Relaxed structures from a DFT study of one CO molecule in amorphous SiOCN with 11% H (modelled as Si40O40N18C10H14)

They can include metastable forms, forms that only their symmetry keeps from distorting, and reference structures, such as a clean host or a free molecule. Many lattices were held, and may come from another functional. Learned potentials proposed many of the starting structures, and made any amorphous part.

A cell of the film with one added CO (11 C, 14 H, 18 N, 41 O and 40 Si atoms), relaxed in r2SCAN+rVV10:
124
Lattice="11.5978 0.2171 0.1081 0.2184 11.4868 0.0479 0.108 0.0469 11.7764" pbc="T T T"
O 9.17 3.07 0.158
Si 2.882 4.272 0.209
Si 4.696 10.05 0.179
N 6.405 10.645 0.202
Si 7.192 6.732 0.279
O 1.505 5.135 0.418
Si 4.385 6.978 0.4
O 4.775 1.908 0.712
N 8.31 5.542 0.804
O 11.499 2.375 0.968
Si 6.083 2.785 1.1
C 1.004 10.817 1.087
O 5.848 6.923 1.197
O 3.049 7.179 1.244
O 7.145 1.57 1.41
Si 7.11 11.446 1.63
O 3.195 3.735 1.71
Si 0.529 5.584 1.66
O 4.044 9.782 1.651
O 11.715 7.385 1.81
N 10.836 4.692 2.056
O 8.611 10.9 2.101
Si 9.165 5.119 2.22
O 5.791 3.837 2.329
Si 11.364 3.084 2.472
O 8.382 3.81 2.818
Si 2.776 6.886 2.805
O 10.814 9.453 2.906
O 6.126 11.252 2.919
O 1.227 2.805 3.092
Si 2.419 3.931 3.116
C 1.6 5.525 3.132
Si 0.36 8.101 3.055
O 8.143 8.614 3.097
Si 3.508 9.536 3.199
Si 9.233 9.84 3.162
O 9.236 6.334 3.286
O 4.243 6.436 3.314
N 2.095 8.442 3.26
O 4.62 1.956 3.366
H 2.469 0.391 3.49
H 5.855 9.2 3.531
O 10.351 2.454 3.586
Si 5.072 3.457 3.752
Si 4.842 0.47 3.909
C 3.38 11.173 4.012
Si 8.883 2.99 4.142
Si 8.219 7.299 4.073
C 5.021 8.851 4.146
N 3.583 4.07 4.365
Si 5.232 7.07 4.441
H 7.991 0.666 4.508
N 6.833 6.368 4.475
O 11.636 7.439 4.553
Si 0.777 5.767 4.735
O 9.351 10.346 4.724
C 8.127 1.585 5.073
N 6.144 3.594 5.079
H 5.105 9.389 5.101
H 3.079 11.044 5.059
N 8.745 4.269 5.339
O 5.525 0.748 5.372
O 11.384 4.794 5.362
O 8.832 7.928 5.428
Si 7.165 4.958 5.552
H 8.925 1.356 5.798
Si 6.484 2.013 5.832
Si 3.494 5.098 5.778
O 1.975 5.71 5.861
N 4.523 6.492 5.897
Si 9.373 9.347 6.018
Si 10.07 4.628 6.313
H 11.788 8.727 6.441
O 9.765 6.074 6.911
O 3.986 4.189 7.04
O 6.484 8.135 6.957
C 10.87 8.857 7.016
O 8.31 9.937 7.124
Si 5.526 6.834 7.235
C 6.697 5.374 7.39
N 6.103 2.355 7.476
O 10.153 3.47 7.483
Si 5.468 3.972 7.734
H 11.052 9.596 7.81
Si 10.309 7.273 7.869
Si 7.529 8.82 8.025
O 4.723 7.317 8.589
N 11.449 6.38 8.833
C 8.74 7.641 8.811
Si 7.803 5.98 8.943
H 0.77 6.557 8.914
Si 6.646 1.663 8.969
Si 9.496 3.221 8.977
O 8.074 2.453 9.11
O 5.106 4.164 9.292
O 7.347 11.647 9.292
H 11.557 2.165 9.368
N 6.582 9.263 9.408
C 9.03 4.844 9.764
H 9.76 10.634 9.802
O 5.349 1.74 9.941
N 10.7 2.323 9.895
Si 5.584 7.934 9.864
H 2.76 3.13 9.979
Si 10.602 5.769 10.212
C 6.589 6.385 10.353
Si 7.364 10.462 10.424
Si 5.592 4.877 10.648
Si 9.2 8.256 10.575
C 9.226 10.103 10.594
N 3.007 2.901 10.944
H 2.988 11.185 10.898
Si 4.195 1.599 11.077
O 11.33 4.595 11.071
O 10.35 7.169 11.061
N 4.663 8.479 11.195
N 3.941 11.406 11.174
Si 10.834 3.062 11.445
Si 8.294 4.302 11.417
N 6.655 3.785 11.508
N 4.216 5.438 11.489
H 9.593 10.458 11.564
O 8.092 8.164 11.806
O 0.766 10.575 11.818

A cell of the film with one added CO (11 C, 14 H, 18 N, 41 O and 40 Si atoms), relaxed in r2SCAN+rVV10:
124
Lattice="11.5978 0.2171 0.1081 0.2184 11.4868 0.0479 0.108 0.0469 11.7764" pbc="T T T"
Si 2.864 4.225 0.105
Si 7.177 6.682 0.175
O 1.487 5.089 0.313
Si 4.37 6.928 0.294
O 4.756 1.88 0.609
N 8.297 5.493 0.701
O 11.481 2.319 0.867
Si 6.069 2.744 0.997
O 5.833 6.872 1.093
O 3.033 7.128 1.137
O 7.127 1.525 1.304
Si 7.091 11.402 1.524
O 3.186 3.703 1.61
Si 0.512 5.538 1.556
O 4.031 9.727 1.55
O 11.697 7.338 1.705
N 10.822 4.644 1.952
O 8.589 10.854 1.998
Si 9.151 5.069 2.116
O 5.781 3.792 2.23
Si 11.349 3.034 2.366
O 8.37 3.759 2.715
Si 2.76 6.842 2.699
O 10.813 9.426 2.791
O 6.103 11.211 2.811
Si 0.347 8.063 2.942
O 1.215 2.759 2.983
Si 2.404 3.889 3.013
C 1.583 5.482 3.029
O 8.143 8.565 2.988
Si 3.498 9.486 3.097
Si 9.228 9.797 3.052
O 9.222 6.281 3.185
O 4.228 6.399 3.212
N 2.083 8.4 3.151
O 4.594 1.916 3.265
H 2.448 0.349 3.387
H 5.846 9.165 3.439
O 10.341 2.409 3.489
Si 5.056 3.415 3.65
Si 4.821 0.429 3.802
C 3.359 11.126 3.904
Si 8.869 2.941 4.04
Si 8.208 7.252 3.967
C 5.01 8.811 4.05
N 3.569 4.033 4.261
Si 5.22 7.028 4.339
H 7.975 0.616 4.407
N 6.819 6.323 4.371
O 11.62 7.402 4.443
Si 0.759 5.729 4.63
O 9.346 10.296 4.618
H 3.057 10.995 4.95
C 8.11 1.537 4.972
N 6.127 3.547 4.978
H 5.089 9.345 5.008
N 8.728 4.22 5.237
O 5.503 0.704 5.266
O 11.367 4.755 5.261
O 8.817 7.881 5.324
Si 7.149 4.911 5.449
H 8.905 1.307 5.698
Si 6.465 1.966 5.73
Si 3.479 5.059 5.673
O 1.958 5.668 5.758
N 4.508 6.451 5.794
Si 9.362 9.298 5.912
O 1.661 1.957 6.141
Si 10.052 4.583 6.211
H 11.775 8.677 6.337
O 9.744 6.027 6.81
O 3.969 4.149 6.937
O 6.472 8.087 6.854
C 10.857 8.807 6.913
O 8.299 9.89 7.019
Si 5.512 6.789 7.133
C 1.586 2.071 7.267
C 6.681 5.326 7.287
N 6.081 2.305 7.374
O 10.14 3.422 7.379
Si 5.452 3.925 7.631
H 11.039 9.546 7.706
Si 10.294 7.224 7.767
Si 7.517 8.773 7.922
O 4.708 7.271 8.486
N 11.434 6.326 8.728
C 8.726 7.593 8.708
Si 7.788 5.933 8.839
H 0.759 6.497 8.804
Si 6.624 1.614 8.871
Si 9.479 3.17 8.876
O 8.053 2.408 9.006
O 5.094 4.108 9.19
O 7.338 11.601 9.192
H 11.555 2.161 9.265
N 6.57 9.216 9.304
C 9.015 4.796 9.659
H 9.742 10.582 9.692
O 5.323 1.673 9.842
N 10.687 2.274 9.789
Si 5.571 7.888 9.761
H 2.657 3.033 9.902
Si 10.589 5.716 10.109
C 6.574 6.338 10.248
Si 7.351 10.415 10.321
Si 5.577 4.829 10.543
Si 9.186 8.205 10.472
C 9.215 10.053 10.491
N 2.975 2.845 10.854
Si 4.168 1.551 10.982
O 11.315 4.54 10.967
O 10.336 7.118 10.956
H 2.906 11.178 10.992
N 4.65 8.431 11.093
N 3.902 11.362 11.101
Si 10.817 3.007 11.342
Si 8.281 4.255 11.313
N 6.641 3.74 11.404
N 4.199 5.389 11.381
H 9.588 10.413 11.458
O 8.077 8.115 11.703
O 9.26 3.066 11.831
Si 4.785 10.05 11.855
N 6.494 10.646 11.871

A cell of the film with one added CO (11 C, 14 H, 18 N, 41 O and 40 Si atoms), relaxed in r2SCAN+rVV10:
124
Lattice="11.5815 -0.0167 -0.0418 -0.0167 11.3919 0.1708 -0.0417 0.1703 11.4235" pbc="T T T"
Si 0.81 3.086 0.31
Si 3.911 7.577 0.28
Si 6.08 5.61 0.438
O 5.468 7.1 0.452
N 6.774 2.421 0.745
Si 4.011 10.447 0.66
O 5.386 11.361 0.766
Si 5.283 1.574 0.96
Si 11.057 5.581 1.012
O 0.936 6.268 1.028
N 1.998 2.102 1.058
O 0.426 9.445 1.338
N 11.373 3.891 1.352
N 3.004 4.659 1.713
N 3.094 7.471 1.789
C 0.007 10.377 1.83
O 8.839 3.671 1.945
Si 7.237 3.543 2.034
N 6.418 5.074 2.016
Si 2.102 6.097 2.19
Si 2.871 2.97 2.312
H 9.289 6.44 2.321
N 10.309 6.406 2.307
N 3.698 10.139 2.309
H 6.188 8.21 2.419
H 10.854 1.004 2.485
Si 10.293 3.274 2.568
C 4.416 1.792 2.737
Si 3.805 8.498 2.923
N 10.478 1.68 3.157
C 5.523 7.842 3.214
Si 3.657 0.088 3.259
Si 5.999 6.006 3.426
O 6.934 2.972 3.51
O 1.961 3.17 3.652
O 10.474 4.261 3.838
Si 10.955 5.826 3.796
O 2.168 0.385 3.902
C 1.305 5.96 3.925
O 4.893 5.009 4.146
H 5.932 8.302 4.125
Si 5.745 2.175 4.263
N 2.851 8.473 4.313
H 7.91 7.18 4.356
O 6.441 0.744 4.595
H 8.11 5.433 4.598
C 7.387 6.253 4.61
Si 10.235 0.931 4.689
Si 1.725 4.307 4.81
O 4.331 10.744 4.753
O 8.954 11.302 4.902
O 10.213 6.465 5.076
Si 1.793 7.38 5.064
O -0.002 0.189 5.262
Si 1.597 0.143 5.417
Si 3.493 9.551 5.462
H 11.059 3.599 5.596
O 0.459 8.147 5.604
O 3.059 4.294 5.74
Si 4.638 4.543 5.698
Si 7.506 11.358 5.688
O 9.813 1.959 5.868
N 5.471 2.968 5.855
N 7.185 9.707 5.922
C 0.451 3.846 6.037
H 6.197 9.459 6.018
O 2.168 10.13 6.179
Si 10.738 7.458 6.26
O 4.566 8.729 6.343
H 0.869 2.906 6.433
Si 6.802 6.242 6.366
O 2.596 6.984 6.448
O 2.219 1.116 6.575
N 5.096 5.983 6.621
O 9.62 8.58 6.577
O 7.396 4.816 6.833
Si 4.076 7.312 7.072
Si 8.108 8.858 7.085
C 7.494 0.853 7.217
O 7.307 7.46 7.314
Si 9.226 1.709 7.364
Si 5.962 2.087 7.392
Si 0.306 4.79 7.597
C 11.087 6.426 7.732
O 4.578 1.324 7.814
O 8.982 3.18 7.902
Si 3.014 0.853 8.008
O 1.848 4.935 8.099
Si 7.793 4.186 8.24
H 10.112 6.273 8.207
O 10.501 1.188 8.346
H 0.126 6.989 8.499
O 8.217 9.73 8.468
N 4.089 7.968 8.649
O 11.372 3.659 8.672
O 3.208 10.689 8.689
O 3.91 3.851 8.813
Si 7.24 11.006 8.854
C 6.522 3.098 9.048
O 8.529 5.397 9.024
Si 2.312 3.753 9.088
O 5.753 10.313 9.059
C 1.956 1.886 9.191
Si 0.042 2.125 9.188
H 3.69 7.326 9.338
Si 4.29 9.581 9.279
Si 4.999 3.515 9.967
H 8.992 0.427 10.159
C 7.896 0.526 10.234
Si 7.525 2.356 10.56
Si 8.8 5.08 10.577
O 8.768 3.443 10.705
N 1.892 4.211 10.702
O 11.411 2.232 10.77
O 3.049 6.622 10.863
Si 2.704 1.655 10.976
N 4.316 2.26 10.986
N 4.893 4.834 11.03
N 4.034 9.293 11.006
O 10.158 5.798 11.061
O 7.521 5.774 11.243
H 7.59 11.36 11.305
Si 3.192 5.074 11.43
O 2.754 11.468 11.445

A cell of the film with one added CO (11 C, 14 H, 18 N, 41 O and 40 Si atoms), relaxed in r2SCAN+rVV10:
124
Lattice="11.5815 -0.0167 -0.0418 -0.0167 11.3919 0.1708 -0.0417 0.1703 11.4235" pbc="T T T"
Si 0.805 3.097 0.301
Si 3.91 7.576 0.277
Si 6.081 5.607 0.435
O 5.464 7.096 0.455
N 6.766 2.419 0.741
Si 4.01 10.447 0.66
O 5.383 11.361 0.762
Si 5.276 1.573 0.957
Si 11.054 5.59 1.004
O 0.932 6.281 1.019
N 1.985 2.106 1.055
N 11.376 3.902 1.353
N 2.999 4.663 1.706
N 3.089 7.475 1.785
Si 7.236 3.531 2.033
O 8.841 3.622 1.956
N 6.428 5.068 2.011
Si 2.096 6.101 2.184
Si 2.866 2.974 2.305
N 10.303 6.417 2.293
H 9.284 6.463 2.306
N 3.698 10.138 2.309
H 6.189 8.209 2.418
H 11.213 1.137 2.608
Si 10.306 3.277 2.571
C 4.405 1.791 2.733
Si 3.805 8.497 2.921
N 10.559 1.687 3.171
C 5.522 7.838 3.209
Si 3.647 0.086 3.257
Si 6.002 6.002 3.42
O 6.923 2.966 3.509
O 1.952 3.173 3.642
O 10.455 4.282 3.832
Si 10.946 5.843 3.786
O 2.156 0.382 3.904
C 1.299 5.965 3.919
O 4.895 5.005 4.14
H 5.928 8.293 4.123
Si 5.732 2.172 4.261
H 7.91 7.178 4.35
N 2.855 8.471 4.313
O 6.427 0.741 4.595
H 8.113 5.432 4.592
C 7.388 6.251 4.604
Si 10.244 0.927 4.688
Si 1.719 4.311 4.8
O 4.322 10.747 4.753
O 8.943 11.325 4.877
O 10.205 6.49 5.062
Si 1.793 7.38 5.063
O -0.007 0.166 5.267
Si 1.594 0.132 5.421
Si 3.495 9.548 5.462
H 11.054 3.597 5.576
O 0.464 8.15 5.61
O 3.055 4.299 5.727
Si 4.634 4.544 5.692
Si 7.502 11.361 5.68
O 9.814 1.953 5.867
N 5.461 2.966 5.853
N 7.194 9.708 5.914
C 0.446 3.841 6.022
H 6.207 9.456 6.005
O 2.172 10.124 6.184
Si 10.74 7.462 6.259
O 4.572 8.728 6.341
H 0.863 2.899 6.415
Si 6.802 6.241 6.36
O 2.598 6.982 6.445
O 2.21 1.111 6.578
N 5.096 5.982 6.616
O 9.63 8.59 6.588
O 7.392 4.812 6.826
Si 4.076 7.311 7.07
Si 8.111 8.86 7.082
C 7.49 0.852 7.211
O 7.311 7.459 7.305
Si 9.222 1.707 7.362
Si 5.956 2.085 7.389
Si 0.3 4.782 7.583
C 11.08 6.414 7.719
O 4.572 1.321 7.811
O 8.976 3.178 7.899
Si 3.008 0.853 8.01
O 1.843 4.925 8.085
Si 7.786 4.183 8.235
H 10.101 6.257 8.187
O 10.494 1.185 8.342
H 0.113 6.974 8.492
O 8.214 9.73 8.467
N 4.084 7.968 8.646
O 11.368 3.651 8.658
O 3.201 10.689 8.695
O 3.903 3.848 8.811
Si 7.236 11.007 8.851
C 6.516 3.096 9.044
O 8.521 5.398 9.016
Si 2.305 3.751 9.082
O 5.748 10.313 9.054
C 1.949 1.883 9.192
Si 0.034 2.121 9.186
H 3.661 7.335 9.329
Si 4.287 9.58 9.277
C 0.428 9.361 9.881
Si 4.993 3.512 9.964
H 8.989 0.423 10.158
C 7.893 0.526 10.23
O -0.014 10.284 10.373
Si 7.521 2.354 10.556
Si 8.795 5.084 10.569
O 8.758 3.448 10.704
N 1.888 4.216 10.695
O 11.4 2.249 10.765
O 3.047 6.624 10.859
Si 2.694 1.652 10.976
N 4.306 2.26 10.986
N 4.892 4.834 11.026
N 4.032 9.293 11.004
O 10.157 5.797 11.051
O 7.521 5.785 11.237
H 7.586 11.361 11.3
Si 3.191 5.077 11.423
O 2.752 11.467 11.448

A cell of the film with one added CO (11 C, 14 H, 18 N, 41 O and 40 Si atoms), relaxed in r2SCAN+rVV10:
124
Lattice="11.5815 -0.0167 -0.0418 -0.0167 11.3919 0.1708 -0.0417 0.1703 11.4235" pbc="T T T"
Si 0.806 3.091 0.308
Si 3.906 7.58 0.282
Si 6.076 5.612 0.441
O 5.462 7.101 0.456
N 6.768 2.422 0.746
Si 4.006 10.449 0.663
O 5.381 11.363 0.768
Si 5.277 1.576 0.962
Si 11.05 5.581 1.013
O 0.926 6.277 1.029
N 1.991 2.107 1.059
N 11.37 3.893 1.353
N 2.996 4.664 1.713
N 3.083 7.478 1.788
O 8.836 3.659 1.95
Si 7.232 3.542 2.036
N 6.416 5.074 2.018
O 9.88 9.995 2.11
Si 2.095 6.102 2.19
Si 2.865 2.974 2.312
H 9.28 6.436 2.326
N 10.299 6.4 2.309
N 3.694 10.142 2.312
H 6.184 8.207 2.422
C 9.042 9.271 2.366
H 10.93 1.032 2.497
Si 10.293 3.275 2.57
C 4.409 1.795 2.738
Si 3.8 8.501 2.925
N 10.494 1.677 3.159
C 5.514 7.841 3.214
Si 3.648 0.09 3.26
Si 5.993 6.008 3.427
O 6.929 2.972 3.512
O 1.953 3.174 3.651
O 10.467 4.26 3.841
Si 10.95 5.826 3.799
O 2.161 0.391 3.907
C 1.299 5.963 3.926
O 4.888 5.007 4.146
H 5.926 8.301 4.123
Si 5.736 2.177 4.263
H 7.901 7.183 4.347
N 2.847 8.475 4.316
O 6.434 0.745 4.594
H 8.105 5.436 4.598
C 7.381 6.256 4.609
Si 10.234 0.93 4.693
Si 1.72 4.31 4.81
O 4.323 10.748 4.756
O 8.946 11.308 4.9
O 10.206 6.469 5.075
Si 1.788 7.383 5.066
O -0.008 0.184 5.266
Si 1.593 0.142 5.421
Si 3.489 9.553 5.464
H 11.054 3.599 5.598
O 0.453 8.15 5.606
O 3.054 4.297 5.741
Si 4.632 4.545 5.698
Si 7.498 11.362 5.689
O 9.807 1.961 5.866
N 5.464 2.969 5.856
N 7.181 9.711 5.92
C 0.446 3.848 6.038
H 6.193 9.46 6.011
O 2.164 10.13 6.182
Si 10.732 7.46 6.26
O 4.563 8.732 6.345
H 0.867 2.909 6.435
Si 6.796 6.246 6.365
O 2.59 6.987 6.45
O 2.211 1.117 6.58
N 5.09 5.986 6.62
O 9.614 8.583 6.575
O 7.388 4.82 6.833
Si 4.07 7.315 7.073
Si 8.102 8.861 7.083
C 7.489 0.857 7.217
O 7.3 7.464 7.313
Si 9.22 1.713 7.364
Si 5.955 2.09 7.393
Si 0.301 4.793 7.598
C 11.082 6.429 7.732
O 4.571 1.327 7.816
O 8.976 3.185 7.899
Si 3.008 0.855 8.012
O 1.843 4.937 8.099
Si 7.786 4.189 8.24
H 10.107 6.276 8.209
O 10.494 1.192 8.345
H 0.122 6.993 8.496
O 8.212 9.733 8.466
O 11.366 3.662 8.671
N 4.084 7.97 8.65
O 3.203 10.691 8.692
O 3.904 3.853 8.814
Si 7.235 11.009 8.854
C 6.517 3.101 9.049
O 8.523 5.4 9.024
Si 2.307 3.756 9.089
O 5.748 10.316 9.059
C 1.95 1.889 9.194
Si 0.035 2.129 9.189
H 3.687 7.328 9.339
Si 4.286 9.583 9.281
Si 4.993 3.517 9.968
H 8.984 0.421 10.171
C 7.889 0.527 10.235
Si 7.52 2.358 10.56
Si 8.793 5.083 10.577
O 8.762 3.446 10.706
N 1.886 4.217 10.702
O 11.403 2.239 10.771
O 3.044 6.626 10.864
Si 2.697 1.655 10.978
N 4.31 2.262 10.987
N 4.889 4.837 11.031
N 4.032 9.296 11.007
O 10.153 5.799 11.061
O 7.517 5.779 11.244
H 7.569 11.364 11.303
Si 3.188 5.078 11.43
O 2.75 11.469 11.446

A cell of the film with one added CO (11 C, 14 H, 18 N, 41 O and 40 Si atoms), relaxed in r2SCAN+rVV10:
124
Lattice="11.5815 -0.0167 -0.0418 -0.0167 11.3919 0.1708 -0.0417 0.1703 11.4235" pbc="T T T"
Si 0.776 3.087 0.321
Si 3.882 7.569 0.297
Si 6.051 5.598 0.458
O 5.436 7.087 0.477
Si 3.984 10.439 0.682
N 6.737 2.412 0.762
O 5.356 11.354 0.783
Si 5.247 1.567 0.978
Si 11.025 5.58 1.023
O 0.904 6.27 1.041
N 1.957 2.097 1.076
N 11.346 3.892 1.372
N 2.971 4.655 1.728
N 3.058 7.469 1.804
O 8.81 3.621 1.975
N 6.392 5.058 2.035
Si 7.206 3.525 2.055
Si 2.068 6.094 2.204
Si 2.837 2.967 2.326
N 10.275 6.408 2.312
H 9.256 6.453 2.325
N 3.669 10.131 2.33
H 6.159 8.2 2.44
H 11.161 1.12 2.617
Si 10.275 3.27 2.591
C 4.377 1.784 2.754
Si 3.774 8.49 2.942
N 10.522 1.678 3.188
C 5.491 7.829 3.231
Si 3.618 0.08 3.279
Si 5.969 5.993 3.443
O 6.897 2.959 3.531
O 1.924 3.166 3.664
Si 10.918 5.834 3.806
O 2.127 0.375 3.924
O 10.428 4.273 3.852
C 1.27 5.958 3.94
H 5.897 8.285 4.145
O 4.861 4.998 4.163
Si 5.704 2.166 4.283
N 2.824 8.464 4.334
H 7.878 7.169 4.369
O 6.397 0.734 4.616
H 8.08 5.423 4.614
C 7.356 6.242 4.625
Si 10.213 0.922 4.709
Si 1.69 4.303 4.822
O 4.292 10.74 4.775
O 8.914 11.317 4.899
O 10.175 6.481 5.081
Si 1.764 7.372 5.084
O 11.545 0.148 5.247
Si 1.565 0.127 5.442
Si 3.465 9.541 5.484
H 11.024 3.59 5.598
O 0.434 8.139 5.634
Si 4.603 4.536 5.716
Si 7.473 11.356 5.701
O 3.024 4.29 5.752
O 9.781 1.951 5.884
N 5.432 2.959 5.874
N 7.163 9.703 5.935
C 0.415 3.834 6.044
H 6.176 9.451 6.025
O 2.14 10.117 6.205
Si 10.707 7.452 6.278
H 0.832 2.892 6.436
Si 6.771 6.235 6.381
O 4.542 8.722 6.362
O 2.568 6.975 6.466
O 2.183 1.104 6.598
N 5.065 5.976 6.638
O 9.598 8.581 6.605
O 7.362 4.807 6.849
Si 4.047 7.305 7.091
Si 8.081 8.853 7.101
C 7.461 0.847 7.232
O 7.28 7.454 7.324
Si 9.192 1.704 7.381
Si 5.927 2.078 7.41
Si 0.269 4.772 7.607
C 11.041 6.403 7.741
O 4.543 1.313 7.833
O 8.948 3.176 7.919
Si 2.98 0.846 8.03
O 1.811 4.922 8.109
H 10.059 6.241 8.199
Si 7.754 4.177 8.257
O 10.462 1.179 8.359
H 0.065 6.96 8.524
O 8.186 9.724 8.486
O 11.343 3.639 8.681
N 4.052 7.962 8.667
O 3.173 10.682 8.715
O 3.872 3.841 8.832
Si 7.209 11 8.87
O 8.484 5.392 9.042
C 6.486 3.087 9.065
Si 2.273 3.744 9.104
O 5.721 10.305 9.071
C 1.92 1.875 9.213
Si 0.005 2.106 9.208
Si 4.26 9.573 9.298
H 3.63 7.329 9.351
Si 4.963 3.504 9.984
H 8.959 0.413 10.182
O 0.648 8.978 10.156
C 0.255 10.04 10.246
C 7.864 0.517 10.251
Si 7.492 2.346 10.577
Si 8.766 5.074 10.592
O 8.731 3.437 10.723
N 1.858 4.208 10.717
O 11.371 2.238 10.788
O 3.02 6.616 10.88
Si 2.665 1.644 10.996
N 4.278 2.252 11.006
N 4.863 4.825 11.046
N 4.009 9.286 11.025
O 10.13 5.787 11.069
O 7.495 5.771 11.27
H 7.551 11.353 11.32
Si 3.162 5.069 11.444
O 2.724 11.458 11.47

A cell of the film with one added CO (11 C, 14 H, 18 N, 41 O and 40 Si atoms), relaxed in r2SCAN+rVV10:
124
Lattice="11.5815 -0.0167 -0.0418 -0.0167 11.3919 0.1708 -0.0417 0.1703 11.4235" pbc="T T T"
Si 0.787 3.098 0.229
Si 3.89 7.579 0.204
Si 6.062 5.609 0.365
O 5.444 7.097 0.386
Si 3.995 10.449 0.589
N 6.749 2.421 0.67
O 5.368 11.364 0.691
Si 5.258 1.576 0.886
Si 11.034 5.59 0.933
O 0.913 6.28 0.948
N 1.967 2.107 0.984
N 11.357 3.902 1.279
N 2.981 4.665 1.636
N 3.064 7.482 1.709
O 8.822 3.625 1.885
N 6.408 5.069 1.941
Si 7.218 3.533 1.963
Si 2.078 6.104 2.112
Si 2.848 2.976 2.234
N 10.284 6.418 2.223
H 9.265 6.463 2.236
N 3.68 10.141 2.237
H 6.17 8.209 2.346
H 11.194 1.137 2.535
Si 10.288 3.277 2.499
C 4.387 1.794 2.662
Si 3.786 8.499 2.848
N 10.539 1.687 3.097
C 5.502 7.838 3.136
Si 3.628 0.089 3.185
Si 5.982 6.002 3.349
O 6.906 2.969 3.439
O 1.933 3.176 3.571
Si 10.929 5.843 3.716
O 2.137 0.385 3.831
O 10.44 4.281 3.76
C 1.281 5.967 3.847
O 4.875 5.006 4.069
H 5.906 8.294 4.05
Si 5.714 2.175 4.19
N 2.838 8.472 4.241
H 7.893 7.177 4.277
O 6.408 0.744 4.523
H 8.092 5.431 4.521
C 7.369 6.251 4.532
Si 10.225 0.93 4.616
Si 1.7 4.314 4.73
O 4.303 10.75 4.682
O 8.924 11.327 4.806
O 10.189 6.485 4.994
Si 1.774 7.383 4.99
O 11.556 0.155 5.155
Si 1.576 0.136 5.349
Si 3.476 9.551 5.39
H 11.033 3.605 5.509
O 0.443 8.152 5.533
Si 4.615 4.546 5.621
Si 7.484 11.365 5.608
O 3.036 4.3 5.657
O 9.794 1.958 5.793
N 5.442 2.968 5.782
N 7.173 9.712 5.84
H 6.185 9.461 5.932
C 0.426 3.848 5.953
O 2.152 10.126 6.111
Si 10.72 7.464 6.186
H 0.841 2.906 6.346
Si 6.782 6.244 6.288
O 4.552 8.732 6.271
O 2.577 6.985 6.374
O 2.194 1.114 6.505
N 5.075 5.986 6.543
O 9.607 8.591 6.508
O 7.372 4.816 6.757
Si 4.056 7.314 6.998
Si 8.091 8.862 7.007
C 7.472 0.855 7.139
O 7.29 7.463 7.231
Si 9.204 1.711 7.289
Si 5.938 2.088 7.318
Si 0.283 4.788 7.516
O 4.554 1.322 7.741
C 11.068 6.425 7.653
O 8.959 3.182 7.826
Si 2.991 0.855 7.938
O 1.827 4.93 8.016
H 10.093 6.274 8.131
Si 7.768 4.187 8.165
O 10.476 1.189 8.269
H 0.112 6.985 8.418
O 8.195 9.732 8.392
O 11.351 3.656 8.589
N 4.065 7.97 8.575
O 3.181 10.69 8.623
O 3.887 3.849 8.739
Si 7.219 11.009 8.778
O 8.503 5.401 8.946
C 6.499 3.098 8.973
Si 2.288 3.754 9.011
O 5.73 10.315 8.98
C 1.931 1.885 9.12
Si 0.016 2.124 9.114
Si 4.269 9.582 9.205
H 3.643 7.337 9.258
Si 4.976 3.514 9.893
H 8.971 0.422 10.088
C 0.524 9.288 10.125
C 7.876 0.527 10.158
O 0.011 10.253 10.439
Si 7.504 2.356 10.485
Si 8.777 5.086 10.498
O 8.741 3.45 10.633
N 1.871 4.217 10.624
O 11.383 2.25 10.693
O 3.031 6.624 10.787
Si 2.677 1.655 10.905
N 4.289 2.262 10.914
N 4.017 9.296 10.932
N 4.875 4.835 10.955
O 10.138 5.801 10.98
O 7.503 5.786 11.168
H 7.565 11.362 11.228
Si 3.174 5.077 11.352
O 2.736 11.47 11.378
